Relaxed surfaces of Gd2FeN3 (Immm)

Miller indices refer to the conventional cell with roughly a = 3.4 Å, b = 3.7 Å, c = 12.3 Å. A slab's termination, or an adsorbate's site, needn't be the most stable one. Unless it was free, the lattice is the bulk crystal's, which may come from another functional.

A (001) slab with H added as an adsorbate (4 Fe, 8 Gd, 1 H and 12 N atoms, net moment 1 μB), relaxed in r2SCAN with the first 16 atoms held:
25
Lattice="5.0422 0 0 0.3359 5.0436 0 0 0 25.4758" pbc="T T F"
N 0 0 6.443
N 2.689 2.522 6.443
Gd 2.521 0 6.6
Gd 0.168 2.522 6.6
Fe 0 0 8.384
N 1.345 1.261 8.39
Fe 2.689 2.522 8.384
N 4.034 3.783 8.39
Gd 2.521 0 10.247
Gd 0.168 2.522 10.247
N 0 0 10.381
N 2.689 2.522 10.381
N 2.521 0 12.595
N 0.168 2.522 12.595
Gd 0 0 12.729
Gd 2.689 2.522 12.729
Fe 0.168 2.523 14.457
Fe 2.521 0.001 14.616
N 3.891 1.283 14.644
N 1.486 3.763 14.643
Gd 0.003 0.005 16.391
Gd 2.685 2.521 16.387
N 2.518 0.003 16.525
N 0.176 2.514 17
H 5.192 2.542 18.031

A (001) slab (4 Fe, 8 Gd and 12 N atoms), relaxed in r2SCAN with the first 16 atoms held:
24
Lattice="5.0422 0 0 0.3359 5.0436 0 0 0 25.4758" pbc="T T F"
N 0 0 6.443
N 2.689 2.522 6.443
Gd 2.521 0 6.6
Gd 0.168 2.522 6.6
Fe 0 0 8.384
N 1.345 1.261 8.39
Fe 2.689 2.522 8.384
N 4.034 3.783 8.39
Gd 2.521 0 10.247
Gd 0.168 2.522 10.247
N 0 0 10.381
N 2.689 2.522 10.381
N 2.521 0 12.595
N 0.168 2.522 12.595
Gd 0 0 12.729
Gd 2.689 2.522 12.729
Fe 2.521 0 14.589
N 3.866 1.261 14.583
Fe 0.168 2.522 14.589
N 1.512 3.783 14.584
Gd 0 0 16.371
Gd 2.69 2.522 16.371
N 2.521 0 16.53
N 0.168 2.522 16.53

A (213) slab (16 Fe, 32 Gd and 48 N atoms), relaxed in r2SCAN:
96
Lattice="9.7518 0 0 2.2407 10.9867 0 0 0 27.1274" pbc="T T F"
N 8.785 1.657 8.015
N 5.112 6.918 8.05
N 11.278 9.214 8.005
Gd 9.438 8.192 8.434
Gd 3.28 2.608 8.524
Fe 10.228 2.364 8.571
Gd 3.02 7.743 8.584
Fe 6.495 7.783 8.557
Gd 6.849 2.251 8.676
N 1.264 3.869 9.096
N 7.235 9.346 9.101
N 4.813 1.122 9.231
N 1.654 1.168 9.216
N 10.818 6.543 9.349
N 7.564 6.594 9.33
Gd 11.453 10.756 9.553
Fe 8.257 10.647 9.837
Fe 2.27 5.176 9.865
Gd 5.462 5.463 9.903
Gd 9.044 5.073 10.034
Gd 5.283 10.527 10.031
N 6.973 3.693 10.517
N 3.582 3.767 10.484
N 7.131 0.998 10.59
N 3.265 9.176 10.586
N 9.51 9.3 10.582
N 3.356 6.464 10.723
Gd 7.553 8.01 11.329
Fe 8.211 2.314 11.355
Gd 1.516 2.495 11.36
Fe 4.413 7.848 11.387
Gd 5.082 2.19 11.463
Gd 11.067 7.689 11.474
N 3.038 0.864 12.123
N 9.41 1.001 12.114
N 9.21 3.677 12.114
N 9.042 6.353 12.143
N 5.674 6.464 12.078
N 5.476 9.164 12.129
Gd 9.643 10.654 12.679
Gd 3.616 5.174 12.755
Fe 6.523 10.491 12.848
Gd 7.184 4.857 12.909
Fe 10.264 5.013 12.856
Gd 3.391 10.345 12.887
N 5.324 0.851 13.546
N 5.122 3.547 13.576
N 1.761 3.64 13.552
N 1.559 6.336 13.581
N 11.118 9.038 13.561
N 7.757 9.136 13.567
Gd 9.451 2.33 14.218
Gd 5.732 7.829 14.241
Fe 6.371 2.174 14.271
Fe 2.601 7.682 14.279
Gd 3.267 2.013 14.373
Gd 9.233 7.52 14.448
N 1.209 0.723 15.049
N 7.593 0.834 14.984
N 7.425 3.51 15.014
N 7.225 6.186 15.014
N 3.845 6.323 15.005
N 3.647 9.01 14.999
Gd 1.801 4.997 15.664
Fe 4.711 10.326 15.741
Gd 7.808 10.485 15.653
Gd 5.367 4.692 15.767
Fe 8.424 4.873 15.773
Gd 11.323 10.164 15.798
N 3.527 0.723 16.405
N 9.504 6.189 16.538
N 9.365 8.874 16.546
N 5.858 8.998 16.541
N 3.301 3.42 16.643
N 9.662 3.494 16.61
Gd 7.591 2.114 17.094
Gd 3.841 7.646 17.096
Gd 1.421 1.724 17.224
Fe 4.613 2.011 17.263
Fe 10.619 7.526 17.291
Gd 7.422 7.418 17.574
N 5.817 0.644 17.779
N 9.071 0.593 17.798
N 5.229 6.019 17.911
N 2.07 6.065 17.897
N 5.619 3.318 18.032
N 1.889 8.828 18.027
Gd 9.786 4.936 18.451
Gd 6.104 10.431 18.543
Gd 3.603 4.579 18.603
Fe 6.407 4.823 18.556
Fe 2.629 10.391 18.57
Gd 9.437 9.982 18.694
N 1.771 0.269 19.078
N 7.85 5.53 19.112
N 7.598 8.96 19.123

A (121) slab (14 Fe, 28 Gd and 42 N atoms), relaxed in r2SCAN:
84
Lattice="6.652 0 0 1.0463 14.587 0 0 0 26.1929" pbc="T T F"
Gd 0.792 2.865 7.864
Gd 4.641 10.158 7.864
N 2.89 3.79 8.068
N 6.739 11.083 8.068
N 6.326 0.618 8.309
N 3.523 7.912 8.309
Fe 4.584 4.387 8.371
N 6.445 4.825 8.354
Fe 1.781 11.68 8.371
N 3.642 12.119 8.354
Gd 2.095 6.019 8.793
Gd 5.944 13.313 8.793
Gd 5.487 7.154 9.372
Gd 2.684 14.448 9.372
N 3.83 0.63 9.686
N 1.027 7.923 9.686
Fe 5.63 1.403 9.787
Fe 2.827 8.697 9.787
N 4.268 5.123 9.918
N 1.465 12.417 9.918
N 0.84 2.19 10.078
N 4.689 9.484 10.078
Gd 3.022 2.957 10.435
Gd 6.871 10.251 10.435
Gd 6.377 4.264 10.933
Gd 3.574 11.557 10.933
N 1.91 5.14 11.198
N 5.759 12.434 11.198
N 5.145 2.206 11.473
Fe 3.693 5.839 11.502
N 2.342 9.5 11.473
Fe 7.542 13.133 11.502
N 5.53 6.567 11.72
N 2.727 13.86 11.72
Gd 3.888 0.092 12.047
Gd 1.085 7.386 12.047
Gd 0.607 1.393 12.518
Gd 4.456 8.686 12.518
N 2.787 2.219 12.838
N 6.636 9.513 12.838
Fe 4.614 2.926 13.096
N 3.212 6.573 13.096
Fe 1.811 10.22 13.096
N 7.062 13.866 13.096
N 6.44 3.633 13.355
N 3.637 10.926 13.355
Gd 1.969 4.459 13.675
Gd 5.818 11.753 13.675
Gd 5.339 5.76 14.146
Gd 2.536 13.054 14.146
N 0.895 6.579 14.473
N 4.744 13.872 14.473
Fe 5.534 0.013 14.691
N 4.082 3.646 14.72
Fe 2.731 7.306 14.691
N 1.279 10.939 14.72
N 0.665 0.712 14.995
N 4.514 8.005 14.995
Gd 2.851 1.589 15.26
Gd 6.7 8.882 15.26
Gd 6.205 2.895 15.758
Gd 3.403 10.188 15.758
N 1.735 3.662 16.115
N 5.585 10.955 16.115
N 4.96 0.729 16.275
N 2.157 8.022 16.275
Fe 3.597 4.449 16.406
Fe 7.447 11.743 16.406
N 5.398 5.222 16.507
N 2.595 12.516 16.507
Gd 0.938 5.991 16.821
Gd 4.787 13.285 16.821
Gd 4.33 7.126 17.4
Gd 1.527 14.42 17.4
N 2.783 1.027 17.839
Fe 4.644 1.465 17.822
N 6.632 8.32 17.839
Fe 1.841 8.759 17.822
N 2.901 5.234 17.884
N 6.75 12.528 17.884
N 6.338 2.062 18.125
N 3.535 9.356 18.125
Gd 1.783 2.987 18.329
Gd 5.633 10.281 18.329

A (101) slab (8 Fe, 16 Gd and 24 N atoms), relaxed in r2SCAN:
48
Lattice="6.652 0 0 2.0383 7.0857 0 0 0 27.6763" pbc="T T F"
Gd 1.81 1.4 7.903
Gd 2.829 4.943 7.903
N 3.869 0.814 8.513
N 4.888 4.357 8.513
Fe 5.667 0.293 8.729
Fe 6.686 3.836 8.729
N 6.333 2.015 8.867
N 7.352 5.558 8.867
N 2.004 3.261 9.218
N 3.023 6.804 9.218
Gd 4.22 2.629 9.963
Gd 5.239 6.172 9.963
Gd 0.858 1.687 11.055
Gd 1.877 5.23 11.055
N 3.029 1.062 11.708
N 4.049 4.605 11.708
Fe 4.858 0.534 12.185
N 5.39 2.299 12.19
Fe 5.877 4.077 12.185
N 6.409 5.842 12.19
N 0.055 0 12.648
N 1.075 3.543 12.648
Gd 3.245 2.92 13.316
Gd 4.264 6.463 13.316
Gd 6.619 1.95 14.36
Gd 7.638 5.493 14.36
N 2.137 1.327 15.028
N 3.157 4.87 15.028
Fe 3.987 0.793 15.492
N 4.474 2.571 15.486
Fe 5.006 4.336 15.492
N 5.493 6.114 15.486
N 5.815 0.265 15.969
N 6.834 3.808 15.969
Gd 2.354 3.183 16.621
Gd 3.373 6.726 16.621
Gd 5.644 2.241 17.714
Gd 6.663 5.784 17.714
N 1.208 1.609 18.458
N 2.227 5.152 18.458
N 3.531 2.855 18.809
N 4.55 6.398 18.809
Fe 3.178 1.034 18.947
Fe 4.197 4.577 18.947
N 4.976 0.513 19.164
N 5.995 4.056 19.164
Gd 1.402 3.47 19.773
Gd 2.421 7.013 19.773

A (110) slab (6 Fe, 12 Gd and 18 N atoms, net moment 0.2 μB), relaxed in r2SCAN with the first 12 atoms held:
36
Lattice="5.0422 0 0 -2.5211 6.1558 0 0 0 29.2499" pbc="T T F"
N 3.362 0 12.734
Fe 2.017 0 13.994
Gd -0.504 1.833 13.994
N 2.017 1.97 13.994
N -0.504 4.186 13.994
Gd 2.017 4.323 13.994
N 0.673 0 15.255
Fe 4.37 0 16.516
Gd 1.849 1.833 16.516
N -0.672 1.97 16.516
N 1.849 4.186 16.516
Gd -0.672 4.323 16.516
N 4.022 0 8.002
Fe 2.493 0 8.846
Gd -0.136 1.852 8.977
N 2.409 1.949 9.022
N -0.112 4.207 9.022
Gd 2.385 4.304 8.977
N 1.035 0 10.24
Fe 4.751 0 11.472
Gd 2.203 1.819 11.45
N -0.32 1.965 11.479
N 2.201 4.191 11.479
Gd -0.318 4.337 11.45
N 3.02 0 17.79
Gd 4.198 1.805 19.01
Gd 1.677 4.35 19.01
Fe 1.705 0 19.071
N 1.68 1.991 19.104
N -0.841 4.165 19.104
N 0.487 0 20.419
Gd 1.514 1.921 21.478
Gd -1.008 4.235 21.478
Fe 4.097 0 21.565
N 3.869 1.922 21.566
N 1.347 4.233 21.566

A (112) slab (12 Fe, 24 Gd and 36 N atoms), relaxed in r2SCAN:
72
Lattice="8.2527 0 0 2.2658 8.1461 0 0 0 29.3517" pbc="T T F"
Fe 4.012 6.866 7.716
N 3.057 5.635 8.354
Gd 4.813 3.631 8.494
Gd 9.591 8.026 8.48
N 1.783 0.139 8.62
N 5.837 1.526 8.632
N 7.13 4.089 8.982
N 2.856 2.486 9.34
Gd 9.405 4.464 9.324
Gd 4.153 0.38 9.433
N 8.148 6.584 9.372
Fe 1.382 1.456 9.932
Fe 6.671 5.481 9.979
N 8.154 0.295 10.62
Gd 6.782 2.431 10.69
N 5.115 4.372 10.699
Gd 3.758 6.482 10.747
N 0.925 2.738 11.178
N 6.155 6.833 11.224
N 4.955 1.12 11.632
N 1.98 5.203 11.564
Gd 3.371 3.092 11.654
Gd 8.612 7.167 11.668
Fe 8.768 4.124 12.348
Fe 3.494 0.052 12.371
Gd 0.646 1.094 13.041
Gd 5.909 5.153 13.032
N 7.304 3.054 13.096
N 4.266 7.12 13.085
N 3.068 1.424 13.528
N 8.357 5.497 13.51
N 4.151 3.874 13.93
N 9.404 7.953 13.938
Gd 5.532 1.763 13.975
Gd 2.541 5.833 13.985
Fe 2.67 2.794 14.676
Fe 7.93 6.867 14.676
N 1.19 1.715 15.421
Gd 8.061 3.825 15.376
N 6.455 5.782 15.413
Gd 5.066 7.901 15.367
N 5.236 0.091 15.842
N 2.272 4.164 15.824
Gd 7.684 0.435 16.319
N 6.289 2.534 16.256
Gd 4.695 4.494 16.311
N 3.34 6.614 16.267
Fe 4.825 1.464 17.004
Fe 1.847 5.536 16.98
Gd 1.969 2.496 17.698
N 8.638 4.468 17.719
Gd 7.247 6.568 17.684
N 3.36 0.385 17.788
N 9.704 6.901 18.128
N 4.415 2.85 18.174
Gd 3.848 7.252 18.605
N 8.478 1.216 18.652
Gd 6.811 3.157 18.662
N 5.439 5.293 18.732
Fe 6.922 0.107 19.372
Fe 3.958 4.132 19.419
Gd 9.44 5.208 19.918
Gd 4.188 1.124 20.028
N 2.484 3.102 20.012
N 7.711 7.15 19.98
N 6.463 1.499 20.37
N 7.756 4.062 20.72
N 3.558 5.449 20.732
Gd 8.78 1.957 20.858
Gd 6.268 5.709 20.872
N 4.549 8.099 20.998
Fe 3.595 6.869 21.635

A (211) slab (14 Fe, 28 Gd and 42 N atoms), relaxed in r2SCAN:
84
Lattice="6.652 0 0 -0.7918 15.1718 0 0 0 26.238" pbc="T T F"
Gd 1.733 0.068 8.031
N 4.401 12.204 8.022
Gd 4.719 7.725 8.054
N 0.23 6.713 8.285
Fe 2.026 6.554 8.449
Fe 4.855 13.87 8.428
N 3.004 14.521 8.411
N 3.757 5.672 8.66
N 0.158 13.288 8.773
Gd 2.374 12.387 9.011
N 6.276 0.389 9.199
Gd 5.933 4.799 9.187
N 2.585 7.993 9.194
Gd 5.756 11.212 9.497
Gd 2.84 3.542 9.606
Fe 0.115 1.962 9.888
N 4.915 2.733 9.892
N 1.278 10.263 9.91
N 4.955 8.799 10.021
Fe 3.028 9.584 9.973
N 1.96 1.304 10.064
Gd 4.183 0.46 10.39
Gd 0.461 8.068 10.501
N 0.661 3.581 10.738
N 3.632 11.085 10.85
Gd 0.051 14.285 11.012
Gd 3.765 6.72 11.095
N 5.942 5.843 11.32
N 2.255 13.4 11.374
Fe 1.14 5.151 11.552
Fe 4.061 12.745 11.578
N 2.978 4.457 11.751
N 5.916 12.05 11.808
Gd 1.46 11.211 12.106
Gd 5.162 3.567 12.17
N 1.646 6.752 12.336
N 4.587 14.345 12.329
Gd 1.869 2.27 12.627
Gd 4.821 9.904 12.598
N 4.045 1.445 12.923
N 0.334 9.027 12.901
Fe 5.887 0.754 13.119
Fe 2.166 8.34 13.119
N 1.078 0.063 13.315
N 3.997 7.654 13.337
Gd 6.162 6.777 13.64
Gd 2.462 14.411 13.611
N 6.396 2.335 13.909
N 2.685 9.928 13.902
Gd 2.871 5.469 14.132
Gd 5.821 13.113 14.068
N 5.067 4.631 14.43
N 1.354 12.223 14.487
Fe 0.27 3.936 14.66
Fe 3.191 11.529 14.686
N 2.076 3.28 14.864
N 5.041 10.838 14.918
Gd 0.566 9.961 15.143
Gd 4.28 2.396 15.226
N 0.699 5.596 15.388
N 3.67 13.099 15.5
Gd 3.87 8.613 15.737
Gd 0.94 1.049 15.848
N 3.163 0.205 16.174
N 6.029 7.881 16.217
N 3.053 6.418 16.328
Fe 1.303 7.096 16.265
N -0.584 13.947 16.346
Fe 4.216 14.719 16.35
Gd 1.491 13.138 16.632
Gd 5.228 5.469 16.741
N 5.499 1.12 17.039
N 1.746 8.688 17.044
Gd 5.05 11.881 17.051
Gd 1.957 4.293 17.227
N 4.174 3.393 17.465
N 0.574 11.009 17.578
N 1.327 2.16 17.827
Fe 6.128 2.81 17.81
Fe 2.305 10.126 17.789
N 4.101 9.968 17.953
Gd 3.39 1.441 18.207
N -0.07 4.476 18.216
Gd -0.388 8.955 18.184

A (211) slab (14 Fe, 28 Gd and 42 N atoms), relaxed in r2SCAN with the first 32 atoms held:
84
Lattice="6.652 0 0 -0.7918 15.1718 0 0 0 26.0071" pbc="T T F"
Gd 1.76 0.33 11.023
Gd 4.69 7.916 11.023
N 0.215 7.075 11.32
N 3.145 14.661 11.32
Fe 2.038 6.37 11.568
Fe 4.968 13.956 11.568
N 3.861 5.666 11.816
N 0.139 13.252 11.816
Gd 6.039 4.825 12.113
Gd 2.317 12.411 12.113
N 6.27 0.377 12.343
N 2.548 7.963 12.343
Gd 2.779 3.515 12.574
Gd 5.709 11.101 12.574
N 4.956 2.674 12.871
N 1.234 10.26 12.871
Fe 0.127 1.97 13.119
Fe 3.057 9.556 13.119
N 1.95 1.266 13.367
N 4.88 8.852 13.367
Gd 4.128 0.425 13.664
Gd 0.406 8.01 13.664
N 0.637 3.562 13.895
N 3.567 11.148 13.895
Gd 3.798 6.7 14.125
Gd 0.076 14.286 14.125
N 5.975 5.859 14.422
N 2.254 13.445 14.422
Fe 1.146 5.155 14.67
Fe 4.077 12.741 14.67
N 2.969 4.451 14.918
N 5.9 12.037 14.918
N 2.325 5.836 8.034
N 5.255 13.422 8.034
Gd 2.609 1.341 8.081
Gd 5.54 8.927 8.081
N 4.702 0.571 8.39
Fe 2.777 7.501 8.385
N 0.98 8.157 8.39
Fe 5.707 15.087 8.385
N 4.751 6.913 8.736
N 1.029 14.499 8.736
Gd 0.278 5.996 9.033
Gd 3.208 13.582 9.033
N 0.53 1.557 9.26
N 3.461 9.143 9.26
Gd 3.698 4.797 9.515
Gd -0.024 12.382 9.515
N 5.853 3.914 9.896
N 2.131 11.5 9.896
Fe 0.97 3.168 9.981
Fe 3.9 10.754 9.981
N 2.857 2.489 10.114
N 5.787 10.075 10.114
Gd 5.068 1.697 10.424
Gd 1.346 9.283 10.424
N 1.559 4.754 10.844
N 4.489 12.34 10.844
Gd 5.185 3.575 15.135
Gd 1.463 11.16 15.135
N 1.602 6.732 15.519
N 4.532 14.318 15.519
Gd 1.837 2.255 15.764
Gd 4.767 9.841 15.764
N 4.028 1.44 16.208
N 0.306 9.026 16.208
Fe 5.907 0.707 16.346
Fe 2.185 8.293 16.346
N 1.077 -0.001 16.368
N 4.007 7.585 16.368
Gd 6.079 6.722 16.65
Gd 2.357 14.308 16.65
N 6.373 2.325 16.956
N 2.651 9.911 16.956
Gd 2.969 5.467 17.091
Gd 5.9 13.053 17.091
N 5.162 4.696 17.555
N 1.44 12.282 17.555
Fe 0.31 3.827 17.804
Fe 3.24 11.413 17.804
N 2.18 3.504 17.926
N 5.11 11.09 17.926
Gd 4.254 2.63 18.182
Gd 0.532 10.216 18.182

A (215) slab (16 Fe, 32 Gd and 48 N atoms), relaxed in r2SCAN with the first 38 atoms held:
96
Lattice="8.4554 0 0 0.2223 14.0265 0 0 0 26.4674" pbc="T T F"
N 0.212 5.435 11.254
N 4.551 12.448 11.254
Gd 6.017 0.256 11.591
N 6.027 5.82 11.65
Gd 1.901 7.269 11.591
N 1.91 12.833 11.65
Fe 1.418 4.207 11.914
Fe 5.757 11.22 11.914
Gd 0.936 1.145 12.236
N 5.265 2.594 12.178
Gd 5.275 8.158 12.236
N 1.149 9.607 12.178
N 2.625 2.98 12.574
N 6.964 9.993 12.574
Gd 4.314 4.815 12.911
Gd 0.197 11.828 12.911
N 8.439 3.365 12.97
N 4.323 10.379 12.97
Fe 3.831 1.752 13.234
Fe 8.17 8.765 13.234
N 7.678 0.139 13.498
N 3.562 7.152 13.498
Gd 7.687 5.703 13.556
Gd 3.571 12.716 13.556
N 5.037 0.525 13.894
N 0.921 7.538 13.894
Gd 6.726 2.36 14.231
Gd 2.61 9.373 14.231
N 2.397 0.91 14.29
N 6.736 7.924 14.29
Fe 2.127 6.311 14.554
Fe 6.466 13.324 14.554
N 5.974 4.698 14.818
N 1.858 11.711 14.818
Gd 1.645 3.248 14.876
Gd 5.984 10.262 14.876
N 3.334 5.083 15.214
N 7.673 12.096 15.214
Fe 6.763 4.124 7.997
N 2.835 6.283 8.028
Fe 2.646 11.137 7.997
N 7.174 13.296 8.028
Gd 6.302 1.287 8.285
Gd 2.185 8.301 8.285
N 8.263 3.252 8.386
N 4.146 10.266 8.386
N 5.373 3.725 9.03
Gd 1.212 5.233 9.01
N 1.257 10.738 9.03
Gd 5.551 12.247 9.01
Fe 0.585 1.949 9.351
Fe 4.924 8.962 9.351
Gd 4.506 5.955 9.458
Gd 0.39 12.969 9.458
N 4.6 0.484 9.59
N 0.484 7.498 9.59
N 1.938 0.943 9.848
N 6.277 7.956 9.848
N 7.667 1.303 10.311
Gd 3.694 2.636 10.319
N 3.55 8.316 10.311
Gd 8.033 9.649 10.319
Fe 7.459 6.671 10.538
Fe 3.343 13.684 10.538
N 2.839 4.964 10.763
N 7.178 11.977 10.763
Gd 7 3.64 10.975
Gd 2.883 10.653 10.975
Gd 5.048 6.844 15.611
Gd 0.931 13.857 15.611
N 0.717 5.523 15.669
N 5.055 12.536 15.669
Fe 4.503 3.827 15.923
Fe 0.387 10.84 15.923
N 8.454 2.171 16.066
N 4.337 9.184 16.066
Gd 3.968 0.865 16.189
Gd 8.306 7.878 16.189
N 5.744 2.648 16.611
N 1.628 9.662 16.611
N 3.05 2.99 16.849
N 7.389 10.003 16.849
Fe 7.087 1.651 16.996
Fe 2.97 8.664 16.996
Gd 7.436 4.678 17.087
Gd 3.319 11.691 17.087
N 6.634 6.897 17.253
N 2.517 13.911 17.253
Gd 2.326 5.202 17.509
Gd 6.665 12.215 17.509
N 7.465 0.353 17.938
N 3.348 7.366 17.938
Gd 1.319 2 18.154
Gd 5.658 9.013 18.154
N 0.708 4.1 18.404
N 5.046 11.113 18.404

A (011) slab (12 Fe, 24 Gd and 36 N atoms), relaxed in r2SCAN with the first 28 atoms held:
72
Lattice="6.8984 0 0 3.44 12.8516 0 0 0 25.9747" pbc="T T F"
N 3.431 4.002 11.222
N 6.88 4.002 11.222
N 5.151 10.428 11.222
N 8.6 10.428 11.222
Fe 3.431 2.115 11.787
Fe 6.88 2.115 11.787
Fe 5.151 8.541 11.787
Fe 8.6 8.541 11.787
N 3.431 0.228 12.352
N 6.88 0.228 12.352
N 5.151 6.654 12.352
N 8.6 6.654 12.352
Gd 1.702 4.399 13.027
Gd 5.151 4.399 13.027
Gd 3.422 10.825 13.027
Gd 6.871 10.825 13.027
N 3.426 2.644 13.552
N 6.875 2.644 13.552
N 5.146 9.07 13.552
N 8.595 9.07 13.552
Gd 1.702 0.888 14.078
Gd 5.151 0.888 14.078
Gd 3.422 7.314 14.078
Gd 6.871 7.314 14.078
N 3.422 5.06 14.753
N 6.871 5.06 14.753
N 5.142 11.485 14.753
N 8.591 11.485 14.753
N 5.164 1.645 7.751
N 6.884 8.071 7.751
Fe 3.785 0.796 8.473
Fe 6.537 0.802 8.476
Fe 5.505 7.222 8.473
Fe 8.257 7.228 8.476
N 1.723 5.569 9.035
N 5.141 5.571 9.027
N 3.443 11.995 9.035
N 6.861 11.997 9.027
Gd 5.15 3.37 9.487
Gd 6.87 9.796 9.487
Gd 1.711 3.452 9.594
Gd 3.431 9.878 9.594
N 3.366 1.726 9.927
N 6.943 1.725 9.933
N 5.086 8.151 9.927
N 8.663 8.151 9.933
Gd 3.438 6.291 10.484
Gd 5.158 12.717 10.484
Gd 6.873 6.23 10.653
Gd 8.593 12.655 10.653
Fe 3.451 3.159 15.302
Fe 6.843 3.25 15.318
Fe 5.171 9.585 15.302
Fe 8.563 9.675 15.318
N 3.471 1.297 15.881
N 6.782 1.334 15.926
N 5.191 7.722 15.881
N 8.502 7.76 15.926
Gd 1.82 5.384 16.624
Gd 5.02 5.435 16.607
Gd 3.54 11.809 16.624
Gd 6.74 11.86 16.607
N 3.52 3.616 17.085
N 5.24 10.042 17.085
N 6.764 3.766 17.166
N 8.484 10.191 17.166
Gd 1.68 1.996 17.418
Gd 3.4 8.422 17.418
Gd 5.173 2.15 17.462
Gd 6.893 8.576 17.462
N 3.377 6.385 17.917
N 5.097 12.811 17.917

A (312) slab (10 Fe, 20 Gd and 30 N atoms, net moment 2 μB), relaxed in r2SCAN with the first 23 atoms held:
60
Lattice="6.652 0 0 -2.7027 10.8823 0 0 0 26.6303" pbc="T T F"
N 5.084 5.888 11.347
Gd 3.236 0.4 11.371
Fe 0.255 5.226 11.693
N 2.078 4.564 12.039
Gd 3.925 10.052 12.015
N 0.764 6.913 12.234
N -0.549 9.261 12.428
Gd 4.255 3.774 12.453
Fe 1.274 8.6 12.774
Gd 0.995 2.543 13.096
N 3.097 7.938 13.121
N 1.783 10.287 13.315
N 3.173 1.753 13.51
Gd -1.378 7.148 13.534
Fe 4.996 1.091 13.856
N 0.167 0.43 14.202
Gd 2.014 5.917 14.178
N 5.505 2.778 14.396
N 4.192 5.127 14.591
Gd -0.359 10.522 14.615
Fe -0.637 4.465 14.937
N 1.186 3.803 15.283
Gd 3.033 9.291 15.259
Gd 3.782 7.22 7.872
N -0.784 6.382 8.238
Fe 1.084 6.087 8.402
N 2.891 5.265 8.784
Gd -1.793 10.737 8.939
N 1.7 7.702 9.019
Gd 5.081 4.554 9.343
Fe 2.034 9.457 9.404
N 0.241 10.007 9.363
N 4.037 8.717 9.653
Gd 1.971 3.388 9.974
N 5.395 0.157 10.076
Gd -0.424 7.902 10.209
N 4.031 2.571 10.379
Fe 5.843 1.855 10.517
N 1.059 1.19 10.811
Gd 2.864 6.727 10.995
N -0.218 3.537 11.097
N -0.157 6.172 15.437
Gd 3.401 2.998 15.69
N -1.44 8.514 15.764
Fe 0.458 7.855 16.038
N 2.208 7.131 16.233
Gd 0.058 1.794 16.46
N 0.879 9.558 16.511
Gd 4.337 6.297 16.703
N 2.278 0.965 16.948
Fe 4.235 0.279 17.194
N 3.341 10.565 17.237
Gd 1.095 5.187 17.37
N 4.618 2.034 17.656
Gd -1.277 9.823 17.669
N 3.283 4.344 17.768
Fe 5.311 3.732 18.225
N 0.447 3.162 18.336
N -1.039 5.423 18.465
Gd 2.551 2.478 18.764
